Relaxed point defects in Zn4Te3Se (P-43m)

Each is one defect in a periodic cell, named by the atoms that it adds and removes. Nearby atoms may have rearranged, and its site needn't be the most stable one. Unless it was free, the lattice is the bulk crystal's, which may come from another functional.

One interstitial H atom (HSe6Te18Zn24, charge +1), loosely relaxed in r2SCAN+rVV10:
49
Lattice="-5.9743 -5.9743 5.9743 -5.9743 5.9743 5.9743 -5.9743 0 -11.9485" pbc="T T T"
Zn -7.427 1.4 -7.376
Te -8.904 -2.937 -6.034
Se -5.96 0.011 -5.975
Te -8.957 2.979 -5.961
H -11.305 -5.371 -5.334
Zn -7.376 -1.404 -4.535
Zn -10.511 1.432 -4.536
Zn -4.544 1.453 -4.544
Zn -9.994 -4.03 -4.021
Te -8.963 -0.005 -2.988
Te -3.027 -0.029 -3.03
Te -11.935 2.981 -2.983
Te -5.975 2.982 -2.984
Te -12.007 -2.939 -2.93
Zn -4.567 -1.433 -1.452
Zn -10.504 -1.413 -1.398
Zn -13.343 1.399 -1.444
Zn -7.411 1.437 -1.44
Zn -10.529 4.525 -1.4
Te -8.958 -2.989 0.003
Se -11.929 0.016 0.025
Se -5.977 -0.004 -0.015
Te -8.966 2.971 -0.005
Zn -13.345 -1.449 1.412
Zn -7.413 -1.426 1.423
Zn -4.545 1.419 1.407
Zn -7.43 4.538 1.408
Zn -10.486 1.442 1.47
Te -6.006 2.948 2.935
Te -5.973 -2.977 2.981
Te -8.952 -0.014 2.991
Te -3.002 0.01 2.991
Te -11.957 2.978 2.984
Te -14.87 -0.055 3.051
Zn -7.532 -4.471 4.418
Zn -4.457 4.405 4.403
Zn -10.516 -1.431 4.522
Zn -4.575 -1.408 4.536
Zn -7.422 1.436 4.535
Zn -13.339 1.441 4.594
Se -6.194 5.734 5.744
Te -8.974 -2.984 5.973
Se -11.936 -0.02 5.99
Se -5.979 0.016 5.973
Te -9.013 2.955 5.952
Zn -7.416 -1.42 7.367
Zn -10.538 1.42 7.419
Zn -7.535 4.419 7.49
Te -8.95 0.005 8.95

One interstitial H atom (HSe6Te18Zn24, charge -1), loosely relaxed in r2SCAN+rVV10:
49
Lattice="-5.9743 -5.9743 5.9743 -5.9743 5.9743 5.9743 -5.9743 0 -11.9485" pbc="T T T"
Te -8.918 0.011 -8.977
Zn -10.476 -1.387 -7.408
Zn -7.404 1.437 -7.371
Se -5.922 0.028 -5.96
Te -8.978 -2.885 -5.905
Se -11.918 0.013 -5.943
Te -9.02 2.898 -5.944
Zn -10.51 -4.471 -4.469
Zn -7.363 -1.369 -4.525
Zn -4.555 1.516 -4.468
Zn -13.293 4.509 -4.49
Zn -10.567 1.46 -4.401
Te -8.896 0.03 -2.951
Te -2.968 0.026 -2.981
Te -11.974 -2.928 -2.929
Te -12.073 2.898 -2.841
Zn -7.311 1.514 -1.456
Zn -16.441 -1.463 -1.442
Zn -10.391 -1.453 -1.432
Zn -4.515 -1.416 -1.432
Zn -10.547 4.473 -1.436
Zn -13.669 1.082 -1.052
Te -8.894 -3 0.039
Se -17.863 -0.001 0.029
H -14.587 0.023 -0.025
Se -11.68 0.019 0.036
Se -5.94 0.024 0.009
Te -8.89 3.027 0.006
Zn -13.728 -1.002 1.036
Zn -7.378 -1.408 1.449
Zn -7.371 4.585 1.436
Zn -10.384 1.501 1.487
Zn -4.507 1.456 1.451
Te -12.047 -2.866 2.882
Te -5.938 -2.974 3.002
Te -8.907 0.004 3.035
Te -11.925 2.997 2.994
Te -5.98 2.986 2.983
Te -14.99 0.03 3.083
Zn -10.531 -1.494 4.471
Zn -7.358 -4.56 4.561
Zn -13.356 1.431 4.552
Zn -7.375 1.444 4.58
Te -8.948 -3 5.942
Se -11.896 0.006 5.952
Te -8.924 3.027 5.974
Zn -7.412 -1.434 7.379
Zn -10.494 1.477 7.374
Te -8.991 -0.02 8.879

One interstitial Li atom (LiSe12Te36Zn48, charge +1), relaxed in r2SCAN+rVV10:
97
Lattice="5.9743 11.9485 5.9743 5.9743 5.9743 -11.9485 -5.9743 11.9485 -5.9743" pbc="T T T"
Te 0.006 14.939 -14.929
Zn 1.419 16.482 -13.365
Te -2.985 14.935 -11.951
Te 2.994 20.913 -11.951
Te 2.987 8.965 -11.944
Se 0.001 11.952 -11.947
Te 2.984 14.938 -11.95
Se -0.008 17.921 -11.941
Zn 4.526 10.531 -10.531
Zn 1.434 13.383 -10.516
Zn -1.446 16.478 -10.511
Zn 4.529 16.466 -10.497
Zn 1.423 19.344 -10.508
Zn 4.562 22.481 -10.499
Te 2.986 5.979 -8.957
Te -0.003 8.96 -8.959
Te 5.977 8.963 -8.963
Te 2.984 11.945 -8.964
Te -2.985 11.953 -8.962
Te -0.003 14.933 -8.963
Te 5.981 14.928 -8.955
Te 2.994 17.931 -8.965
Te 0.01 20.914 -8.966
Te 5.975 20.913 -8.958
Te 2.993 23.893 -8.96
Zn 4.526 7.396 -7.395
Zn 1.436 10.503 -7.42
Zn -1.421 13.37 -7.423
Zn 4.513 13.397 -7.419
Zn 1.452 16.473 -7.436
Zn 7.405 16.491 -7.403
Zn 4.541 19.364 -7.406
Zn 1.439 22.464 -7.405
Zn 7.41 22.467 -7.406
Zn 4.54 25.334 -7.409
Zn 7.34 10.574 -7.341
Se 0 5.978 -5.973
Te -2.981 8.965 -5.968
Te 2.985 8.959 -5.976
Se 0.006 11.946 -5.982
Te -2.989 14.937 -5.972
Te 2.983 14.94 -5.964
Te 8.959 14.93 -5.979
Se 5.974 17.928 -5.97
Se 0.035 17.953 -6.01
Te 2.995 20.917 -5.975
Se 5.939 11.978 -5.94
Zn -1.417 10.508 -4.555
Zn -4.607 13.318 -4.607
Zn 1.441 13.369 -4.553
Zn -1.367 16.551 -4.61
Zn 1.432 7.409 -4.541
Zn 4.513 10.499 -4.522
Zn 7.419 13.401 -4.514
Zn 4.544 16.49 -4.534
Zn 10.494 16.47 -4.522
Zn 1.461 19.375 -4.53
Zn 7.409 19.364 -4.533
Zn 4.545 22.465 -4.536
Te 0.004 2.99 -2.988
Te -2.986 5.969 -2.985
Te 2.983 5.971 -2.989
Te -0.002 8.964 -2.99
Te -2.987 11.954 -2.987
Te 2.983 11.957 -2.98
Li -2.983 14.93 -2.996
Te -0.004 14.937 -2.983
Te 5.973 14.943 -2.979
Te -2.988 17.913 -2.987
Te 2.987 17.919 -2.981
Te -0.006 20.904 -2.99
Zn 4.529 7.423 -1.462
Zn 1.451 22.443 -1.454
Zn 1.415 4.557 -1.448
Zn -1.449 7.418 -1.449
Zn 1.452 10.491 -1.446
Zn -1.369 13.315 -1.369
Zn 4.542 13.39 -1.434
Zn 1.448 16.505 -1.413
Zn 7.412 16.49 -1.428
Zn -1.42 19.366 -1.419
Zn 4.539 19.36 -1.434
Se -0.01 5.984 -0.009
Te 2.993 8.954 0.007
Se 0.033 11.918 0.033
Se 5.978 11.954 0
Te 2.99 14.939 0.001
Se 0.011 17.934 0.01
Zn 1.419 7.415 1.418
Zn 4.545 10.517 1.431
Zn 7.415 13.39 1.434
Zn 4.542 16.493 1.436
Zn 1.45 19.368 1.45
Zn 1.456 13.4 1.456
Te 2.987 11.934 2.988
Zn 4.519 13.4 4.519
Se 5.942 11.918 5.942

One interstitial Na atom (NaSe12Te36Zn48, charge +1), relaxed in r2SCAN+rVV10:
97
Lattice="5.9743 11.9485 5.9743 5.9743 5.9743 -11.9485 -5.9743 11.9485 -5.9743" pbc="T T T"
Te 0.001 14.936 -14.929
Zn 1.414 16.471 -13.36
Te 2.984 8.965 -11.945
Se 0.001 11.954 -11.95
Te 2.985 14.935 -11.947
Se -0.006 17.924 -11.943
Te 2.995 20.915 -11.916
Zn 4.516 10.537 -10.533
Zn 1.432 13.384 -10.518
Zn -1.445 16.482 -10.514
Zn 4.524 16.463 -10.491
Zn 1.419 19.341 -10.499
Zn 4.565 22.488 -10.487
Te 2.98 5.978 -8.955
Te -0.001 8.964 -8.962
Te 5.944 8.963 -8.962
Te 2.978 11.949 -8.964
Te -2.983 11.952 -8.969
Te -0.002 14.935 -8.97
Te 5.978 14.929 -8.952
Te 2.994 17.931 -8.963
Te 0.009 20.916 -8.965
Te 5.979 20.914 -8.955
Te 2.989 23.9 -8.954
Zn 4.515 7.393 -7.39
Zn 1.433 10.507 -7.418
Zn -1.417 13.367 -7.434
Zn 4.506 13.401 -7.422
Zn 1.455 16.47 -7.44
Zn 7.404 16.491 -7.402
Zn 4.542 19.365 -7.407
Zn 1.438 22.465 -7.405
Zn 7.412 22.47 -7.407
Zn 4.537 25.339 -7.404
Zn 7.318 10.602 -7.318
Te 2.986 2.99 -5.975
Se -0.002 5.98 -5.973
Te -2.981 8.962 -5.972
Te 2.978 8.961 -5.975
Se 0.004 11.949 -5.98
Te -2.988 14.938 -6.004
Te 2.983 14.943 -5.965
Te 8.955 14.932 -5.975
Se 5.974 17.929 -5.97
Se 0.049 17.967 -6.026
Te 2.998 20.92 -5.98
Se 5.922 11.993 -5.925
Zn -1.412 10.497 -4.559
Zn -4.629 13.291 -4.63
Zn 1.449 13.367 -4.556
Zn -1.345 16.576 -4.63
Zn 1.43 7.41 -4.542
Zn 4.508 10.496 -4.519
Zn 7.416 13.406 -4.507
Zn 4.543 16.491 -4.536
Zn 10.487 16.468 -4.516
Zn 1.467 19.38 -4.533
Zn 7.408 19.364 -4.534
Zn 4.548 22.465 -4.54
Te 0.002 2.99 -2.99
Te -2.987 5.974 -2.986
Te 2.984 5.975 -2.995
Te 0 8.961 -2.988
Te -2.986 11.918 -2.985
Te 2.984 11.958 -2.979
Na -2.986 14.933 -2.985
Te 0.032 14.94 -2.979
Te 5.968 14.946 -2.976
Te 2.993 17.926 -2.984
Te -0.002 20.906 -2.993
Zn 1.414 4.562 -1.458
Zn 4.526 7.427 -1.468
Zn 1.457 22.441 -1.461
Zn -1.448 7.418 -1.448
Zn 1.457 10.488 -1.45
Zn 4.541 13.391 -1.432
Zn 1.462 16.514 -1.41
Zn 7.407 16.49 -1.426
Zn -1.415 19.378 -1.415
Zn 4.544 19.365 -1.437
Zn -1.344 13.29 -1.344
Se -0.009 5.983 -0.009
Te 2.996 8.955 0.004
Se 0.049 11.902 0.049
Se 5.977 11.954 0
Te 2.993 14.94 0.005
Se 0.009 17.935 0.01
Zn 1.412 7.427 1.412
Zn 4.546 10.517 1.43
Zn 7.414 13.39 1.433
Zn 4.542 16.496 1.438
Zn 1.448 19.37 1.448
Zn 1.461 13.402 1.461
Te 2.986 6.003 2.987
Te 2.987 11.931 2.988
Zn 4.514 13.403 4.515
Se 5.926 11.902 5.927

One interstitial Cu atom (CuSe6Te18Zn24, charge -1), loosely relaxed in r2SCAN+rVV10:
49
Lattice="-5.9743 -5.9743 5.9743 -5.9743 5.9743 5.9743 -5.9743 0 -11.9485" pbc="T T T"
Zn -7.359 1.375 -7.457
Te -8.95 -2.825 -5.984
Se -5.922 -0.002 -5.983
Te -8.939 2.816 -5.983
Zn -10.447 -4.607 -4.618
Zn -7.398 -1.342 -4.532
Zn -10.528 1.374 -4.521
Zn -4.549 1.457 -4.54
Te -11.91 -3.019 -3.042
Te -5.998 -2.99 -3
Te -3.022 -0.006 -3.017
Te -11.946 2.984 -2.993
Te -8.96 0.001 -2.938
Zn -4.559 -1.431 -1.458
Zn -10.49 -1.478 -1.438
Zn -13.43 1.447 -1.44
Zn -7.4 1.447 -1.428
Zn -10.498 4.484 -1.392
Zn -16.351 -1.342 -1.346
Te -8.938 -2.981 0.031
Se -11.874 -0.009 -0.011
Se -5.976 0.004 0.006
Se -0.153 -0.018 -0.015
Cu -14.891 0.055 -0.002
Te -8.929 2.967 0.043
Zn -1.489 -1.466 1.427
Zn -13.487 -1.406 1.396
Zn -4.563 1.465 1.444
Zn -7.397 -1.43 1.465
Zn -10.493 1.426 1.45
Zn -7.394 4.522 1.477
Te -2.995 0.013 2.937
Te -11.982 -2.963 2.957
Te -5.97 -2.997 3.008
Te -8.944 0.007 3.01
Te -5.913 3.046 3.047
Te -14.936 -0.001 3.129
Zn -7.478 -4.553 4.518
Zn -10.537 -1.43 4.517
Zn -4.542 -1.35 4.513
Zn -7.393 1.476 4.525
Zn -13.358 1.442 4.601
Te -9.008 -2.991 5.939
Te -8.996 2.983 5.944
Se -11.947 -0.023 5.998
Se -5.999 0.012 5.953
Zn -7.389 -1.479 7.336
Zn -10.521 1.441 7.388
Te -8.908 -0.005 8.812

One interstitial Cu atom (CuSe12Te36Zn48, charge +1), relaxed in r2SCAN+rVV10:
97
Lattice="5.9743 11.9485 5.9743 5.9743 5.9743 -11.9485 -5.9743 11.9485 -5.9743" pbc="T T T"
Zn 1.375 19.329 -16.522
Te 0.006 14.938 -14.935
Zn 1.361 16.451 -13.302
Zn 4.582 19.327 -13.318
Te 2.992 14.933 -11.953
Te 3.001 20.897 -11.952
Se 5.952 11.969 -11.937
Se -0.022 17.937 -11.929
Se 5.963 23.919 -11.926
Zn 4.524 10.507 -10.522
Zn 1.444 13.368 -10.526
Zn -1.443 16.466 -10.514
Zn 4.543 16.466 -10.51
Zn 1.441 19.348 -10.505
Zn 4.548 22.451 -10.5
Te 5.975 8.951 -8.975
Te 2.99 11.941 -8.968
Te 0.018 14.925 -8.98
Te 5.988 14.925 -8.967
Te 2.997 17.911 -8.973
Te 0.013 20.901 -8.964
Te 5.981 20.898 -8.964
Te 2.991 23.888 -8.968
Zn -1.391 13.341 -7.458
Zn 4.527 7.401 -7.421
Zn 1.454 10.486 -7.435
Zn 7.413 10.498 -7.416
Zn 4.547 13.369 -7.429
Zn 1.456 16.462 -7.433
Zn 7.413 16.482 -7.417
Zn 4.539 19.348 -7.419
Zn 1.442 22.455 -7.417
Zn 7.416 22.453 -7.422
Zn 4.537 25.323 -7.42
Te -2.987 14.94 -6.061
Te 2.993 8.95 -5.982
Se 0.02 11.937 -5.989
Se 5.985 11.937 -5.987
Te 3.005 14.921 -5.991
Te 8.963 14.931 -5.981
Se 0.028 17.922 -6.001
Se 5.978 17.918 -5.981
Te 2.993 20.898 -5.988
Te 8.965 20.902 -5.98
Se 5.983 23.893 -5.989
Te 2.994 26.879 -5.986
Zn 1.443 7.396 -4.553
Zn -1.388 10.467 -4.581
Zn 4.556 10.489 -4.557
Zn 1.49 13.343 -4.573
Zn 4.553 16.47 -4.552
Zn -1.394 16.551 -4.568
Zn 4.554 22.444 -4.563
Zn 7.417 13.375 -4.544
Zn 10.507 16.475 -4.538
Zn 1.449 19.361 -4.54
Zn 7.414 19.351 -4.544
Cu -2.323 14.287 -3.646
Te 2.99 5.966 -2.99
Te 0.015 8.939 -2.995
Te -2.982 11.867 -2.985
Te 3.01 11.924 -2.998
Te 0.096 14.941 -2.974
Te 5.982 14.926 -2.996
Te -2.977 17.913 -2.994
Te 3 17.914 -3
Te 8.965 17.915 -2.995
Te 0.004 20.903 -2.996
Te 5.979 20.901 -2.999
Te 3.004 23.88 -3.008
Zn 1.359 4.618 -1.475
Zn -1.449 7.409 -1.456
Zn 4.537 7.407 -1.452
Zn 1.459 10.484 -1.458
Zn 4.547 13.378 -1.453
Zn 4.55 19.349 -1.451
Zn 1.457 22.445 -1.459
Zn 7.414 16.476 -1.448
Zn 1.492 16.574 -1.351
Zn -1.432 19.369 -1.441
Te 3.001 8.949 -0.004
Se 0.029 11.919 0
Se 5.984 11.951 -0.007
Te 2.996 14.925 -0.003
Se 5.98 17.913 -0.01
Te 2.998 20.895 -0.015
Se 0.001 23.876 -0.024
Zn 1.444 7.413 1.427
Zn 4.55 10.508 1.421
Zn 1.446 13.38 1.441
Zn 7.425 13.381 1.427
Zn 4.551 16.478 1.426
Zn 1.453 19.363 1.445
Te 2.996 11.932 2.978
Te 5.984 14.925 2.985
Te 2.996 17.909 2.976
Zn 4.529 13.382 4.526

One interstitial Cu atom (CuSe12Te36Zn48, atomic moments summing to 0.6 μB), relaxed in r2SCAN+rVV10:
97
Lattice="5.9743 11.9485 5.9743 5.9743 5.9743 -11.9485 -5.9743 11.9485 -5.9743" pbc="T T T"
Te 2.983 17.92 -14.874
Zn 1.415 16.47 -13.357
Zn 4.553 19.378 -13.357
Zn 4.544 25.351 -13.376
Se 0.013 11.959 -11.962
Se 5.968 11.958 -11.95
Te -2.979 14.939 -11.956
Se 5.967 23.887 -11.95
Te 2.988 14.928 -11.947
Se -0.011 17.925 -11.939
Te 2.978 20.918 -11.947
Zn 4.539 10.508 -10.522
Zn 1.446 13.376 -10.512
Zn -1.45 16.491 -10.513
Zn 4.536 16.484 -10.518
Zn 1.437 19.358 -10.514
Zn 4.527 22.459 -10.511
Zn 7.403 25.304 -10.501
Te 5.982 8.958 -8.972
Te 3.001 11.942 -8.969
Te 0.015 14.949 -8.968
Te 5.974 14.937 -8.964
Te 2.994 17.925 -8.969
Te 0.003 20.912 -8.965
Te 5.975 20.912 -8.964
Te 2.986 23.897 -8.959
Te 5.976 26.886 -8.97
Te 2.976 5.976 -8.948
Zn 4.542 7.408 -7.418
Zn 1.464 10.499 -7.429
Zn 7.412 10.517 -7.423
Zn -1.416 13.413 -7.444
Zn 4.538 13.384 -7.417
Zn 1.448 16.502 -7.411
Zn 7.41 16.486 -7.416
Zn 4.541 19.357 -7.417
Zn 10.471 19.374 -7.425
Zn 1.436 22.46 -7.414
Zn 7.412 22.464 -7.421
Zn 4.537 25.333 -7.418
Se 0.012 5.96 -5.969
Te 2.999 8.955 -5.981
Se 0.049 11.95 -5.985
Se 5.968 11.942 -5.981
Cu -2.936 11.999 -5.968
Te 2.993 14.939 -5.984
Te 8.943 14.928 -5.968
Te -2.975 14.995 -5.976
Se 0.016 17.944 -5.975
Se 5.979 17.926 -5.977
Se 11.865 17.931 -5.963
Te 2.989 20.902 -5.985
Te 8.948 20.92 -5.974
Zn 4.56 22.446 -4.576
Zn 1.443 7.411 -4.547
Zn -1.446 10.504 -4.531
Zn 4.534 10.509 -4.541
Zn -4.538 13.375 -4.547
Zn 1.46 13.392 -4.534
Zn 7.406 13.372 -4.54
Zn -1.416 16.525 -4.522
Zn 4.542 16.483 -4.547
Zn 10.468 16.476 -4.52
Zn 1.443 19.374 -4.525
Zn 7.415 19.357 -4.537
Te -2.978 5.966 -2.982
Te 2.992 5.984 -2.99
Te 0.007 8.966 -2.995
Te 2.992 11.942 -2.982
Te -0.001 14.933 -2.992
Te 5.977 14.932 -2.992
Te 2.99 17.912 -2.997
Te 0.025 20.933 -2.96
Te 5.972 20.908 -2.988
Te 3.008 23.901 -3.048
Zn 1.424 4.564 -1.457
Zn 4.557 19.324 -1.451
Zn -1.438 7.417 -1.443
Zn 4.541 7.419 -1.437
Zn 1.444 10.506 -1.436
Zn 4.535 13.387 -1.441
Zn 1.436 16.485 -1.442
Zn 7.413 16.48 -1.44
Zn 1.465 22.503 -1.395
Te 2.995 8.959 0.009
Se 0.011 11.943 0.003
Se 5.965 11.945 -0.006
Te 2.987 14.936 -0.002
Te 2.996 20.845 0.004
Zn 1.437 7.41 1.436
Zn 4.546 10.505 1.446
Zn 1.438 13.386 1.435
Zn 7.401 13.397 1.41
Zn 4.537 16.483 1.435
Te 2.995 5.991 2.997
Te 2.978 11.942 2.976
Te 5.975 14.929 2.991

One interstitial Al atom (AlSe6Te18Zn24, charge +3), relaxed in r2SCAN+rVV10:
49
Lattice="-5.9743 -5.9743 5.9743 -5.9743 5.9743 5.9743 -5.9743 0 -11.9485" pbc="T T T"
Te -8.949 -0.012 -8.958
Zn -7.437 1.422 -7.402
Te -8.985 -2.974 -5.996
Se -5.961 0.037 -5.978
Te -8.985 2.98 -6.014
Zn -10.687 -4.571 -4.576
Zn -10.515 1.444 -4.583
Zn -7.392 -1.311 -4.538
Zn -4.54 1.433 -4.505
Te -12.011 -3.006 -3.01
Te -2.986 -0.004 -3.003
Te -8.946 0.066 -3.003
Te -11.92 3.022 -3.042
Zn -10.201 -1.751 -1.75
Zn -13.406 1.475 -1.614
Zn -7.364 1.432 -1.427
Zn -10.665 4.398 -1.278
Zn -4.371 -1.228 -1.223
Se -5.99 0.025 0.049
Te -8.903 3.017 -0.028
Te -8.936 -3.001 0.059
Se -12.043 0.098 0.096
Zn -1.468 -1.44 1.413
Zn -10.326 1.459 1.45
Zn -13.413 -1.621 1.474
Zn -7.383 -1.428 1.47
Al -13.425 1.489 1.482
Zn -4.528 1.462 1.47
Zn -7.385 4.541 1.464
Te -11.908 -2.999 3.019
Te -5.983 -3.021 2.997
Te -14.95 -0.012 3.001
Te -8.941 -0.026 3.011
Te -11.905 2.997 3.007
Te -5.977 2.986 2.992
Zn -4.745 -1.25 4.38
Zn -7.436 -4.534 4.548
Zn -7.415 1.46 4.518
Zn -4.559 4.541 4.513
Zn -10.485 -1.438 4.563
Zn -13.341 1.416 4.7
Se -6.013 5.936 5.935
Te -8.965 -3.002 5.981
Se -11.912 -0.03 6.004
Se -6.007 0.027 5.994
Te -8.972 2.96 5.976
Zn -7.438 -1.429 7.376
Zn -10.509 1.443 7.421
Te -8.975 -0.025 8.943

One interstitial Al atom (AlSe12Te36Zn48, charge +1), relaxed in r2SCAN+rVV10:
97
Lattice="5.9743 11.9485 5.9743 5.9743 5.9743 -11.9485 -5.9743 11.9485 -5.9743" pbc="T T T"
Te 0.009 14.966 -14.935
Zn 1.431 16.506 -13.378
Se 0.017 11.976 -11.953
Te 2.984 14.956 -11.955
Te 2.999 20.937 -11.969
Te 2.996 8.982 -11.949
Se 0.011 17.947 -11.944
Zn 4.534 10.546 -10.527
Zn 1.442 13.399 -10.515
Zn 4.539 16.445 -10.481
Zn -1.433 16.501 -10.52
Zn 1.44 19.372 -10.509
Zn 4.565 22.5 -10.502
Te 3.008 5.998 -8.959
Te 0.004 8.978 -8.96
Te 6.008 8.989 -8.961
Te 2.989 11.962 -8.958
Te 0.003 14.951 -8.964
Te 3.032 17.96 -8.986
Te 5.985 20.928 -8.964
Te 3.004 23.93 -8.963
Te -2.976 11.971 -8.949
Te 5.981 14.915 -8.935
Zn 1.489 16.501 -7.481
Zn 4.546 7.428 -7.399
Zn 1.431 10.525 -7.413
Zn -1.422 13.404 -7.405
Zn 4.477 13.435 -7.395
Zn 7.4 16.498 -7.406
Zn 4.557 19.39 -7.396
Zn 1.455 22.503 -7.409
Zn 7.417 22.483 -7.415
Zn 4.554 25.364 -7.403
Zn 7.265 10.689 -7.251
Se 0.123 18.043 -6.098
Te 2.991 3.007 -5.973
Se 0.003 5.999 -5.965
Te -2.981 8.991 -5.966
Te 2.987 8.976 -5.975
Se 0.007 11.971 -5.968
Te 8.936 14.924 -5.98
Te 2.967 14.988 -5.952
Se 5.987 17.948 -5.965
Te 3.025 20.969 -5.98
Se 5.854 12.067 -5.852
Te -2.984 14.964 -5.942
Zn -4.691 13.261 -4.694
Zn -1.275 16.666 -4.684
Zn 1.497 19.418 -4.555
Zn 1.437 7.423 -4.537
Zn -1.424 10.531 -4.545
Zn 4.469 10.526 -4.488
Zn 1.441 13.395 -4.54
Zn 7.397 13.443 -4.479
Zn 4.543 16.528 -4.522
Zn 10.47 16.456 -4.535
Zn 7.428 19.385 -4.525
Zn 4.567 22.503 -4.529
Te 0.003 3.007 -2.98
Te -2.98 5.99 -2.989
Te 2.993 5.989 -2.988
Te -0.002 8.98 -2.992
Te 5.998 9.015 -3.01
Te -2.985 12.003 -2.988
Al -2.982 14.965 -2.984
Te -0.02 14.962 -2.979
Te 5.97 14.993 -2.951
Te -2.981 17.917 -2.981
Te 2.988 17.957 -2.975
Te -0.003 20.898 -3.015
Te 2.963 11.986 -2.944
Zn -1.448 7.436 -1.452
Zn 4.554 7.463 -1.502
Zn 1.453 22.426 -1.489
Zn 1.426 4.571 -1.443
Zn 1.469 10.47 -1.436
Zn 4.553 13.415 -1.419
Zn 1.45 16.526 -1.415
Zn 7.428 16.531 -1.421
Zn -1.418 19.385 -1.42
Zn 4.548 19.388 -1.422
Zn -1.283 13.258 -1.285
Se -0.005 6.002 -0.008
Te 3.016 8.941 0.006
Se 5.986 11.974 0.01
Te 2.986 14.954 0.007
Se 0.014 17.958 0.01
Se 0.102 11.853 0.101
Zn 1.427 7.422 1.425
Zn 4.547 10.524 1.424
Zn 4.543 16.504 1.434
Zn 1.474 13.406 1.471
Zn 7.426 13.412 1.451
Zn 1.455 19.391 1.452
Te 2.99 11.938 2.987
Zn 4.504 13.413 4.502
Se 5.877 11.853 5.867

One interstitial Al atom (AlSe12Te36Zn48, charge +2, atomic moments summing to 0.6 μB), relaxed in r2SCAN+rVV10:
97
Lattice="5.9743 11.9485 5.9743 5.9743 5.9743 -11.9485 -5.9743 11.9485 -5.9743" pbc="T T T"
Te 0.007 14.953 -14.931
Zn 1.403 16.486 -13.354
Se 0.006 11.961 -11.952
Te 2.993 20.923 -11.974
Te 2.983 8.969 -11.945
Te 2.981 14.95 -11.95
Se -0.008 17.924 -11.931
Zn 4.518 10.555 -10.554
Zn 1.432 13.386 -10.519
Zn 4.53 16.446 -10.479
Zn -1.459 16.472 -10.506
Zn 1.417 19.341 -10.502
Zn 4.574 22.505 -10.5
Te 2.994 5.986 -8.966
Te 5.99 8.971 -8.966
Te -2.99 11.96 -8.957
Te 2.992 11.954 -8.964
Te -0.003 14.938 -8.958
Te 3.014 17.945 -8.977
Te 5.969 20.917 -8.967
Te 2.997 23.908 -8.967
Te 5.982 14.915 -8.939
Zn 1.475 16.481 -7.46
Zn 4.523 7.381 -7.381
Zn 1.443 10.498 -7.434
Zn -1.407 13.356 -7.426
Zn 4.489 13.418 -7.407
Zn 7.402 16.496 -7.408
Zn 4.547 19.379 -7.397
Zn 1.452 22.482 -7.407
Zn 7.403 22.469 -7.414
Zn 4.546 25.346 -7.406
Zn 7.273 10.643 -7.288
Se 0.083 17.999 -6.055
Se -0.002 5.987 -5.971
Te -2.983 8.979 -5.968
Te 2.99 8.963 -5.978
Se 0.018 11.95 -5.983
Te -2.991 14.946 -5.958
Te 8.945 14.925 -5.986
Te 2.971 14.965 -5.952
Se 5.972 17.929 -5.973
Te 3.008 20.942 -5.974
Se 5.895 12.025 -5.892
Zn -4.672 13.272 -4.672
Zn -1.313 16.618 -4.676
Zn -1.405 10.512 -4.572
Zn 1.447 13.366 -4.559
Zn 1.43 7.411 -4.543
Zn 4.49 10.507 -4.501
Zn 7.418 13.429 -4.493
Zn 4.543 16.507 -4.523
Zn 10.48 16.455 -4.523
Zn 1.483 19.403 -4.532
Zn 7.403 19.363 -4.537
Zn 4.554 22.486 -4.531
Te 0.004 2.994 -2.992
Te 2.985 5.98 -2.984
Te -0.002 8.976 -2.993
Te 5.996 8.99 -3.004
Te -2.985 11.984 -2.985
Te 2.972 11.97 -2.96
Al -2.988 14.938 -2.988
Te -0.025 14.949 -2.982
Te 5.975 14.966 -2.967
Te -2.99 17.905 -2.989
Te 2.982 17.933 -2.978
Te -0.011 20.899 -3.005
Te 5.968 20.911 -2.991
Zn 1.396 4.581 -1.458
Zn -1.461 7.434 -1.461
Zn 4.542 7.444 -1.486
Zn 1.453 22.429 -1.472
Zn 1.469 10.472 -1.444
Zn 4.552 13.404 -1.429
Zn 1.45 16.53 -1.401
Zn 7.419 16.512 -1.424
Zn -1.409 19.38 -1.409
Zn 4.542 19.371 -1.43
Zn -1.298 13.267 -1.3
Se -0.015 6.001 -0.016
Te 3.01 8.941 0.008
Se 5.976 11.954 -0.002
Te 2.982 14.943 -0.005
Te 8.958 14.938 -0.007
Se 0.014 17.952 0.013
Se 0.076 11.875 0.077
Zn 1.405 7.431 1.404
Zn 4.542 10.522 1.428
Zn 7.412 13.389 1.428
Zn 4.537 16.494 1.427
Zn 1.468 13.414 1.467
Zn 1.459 19.384 1.459
Te 2.985 11.94 2.985
Te 2.988 17.919 2.986
Zn 4.502 13.418 4.502
Se 5.9 11.883 5.898
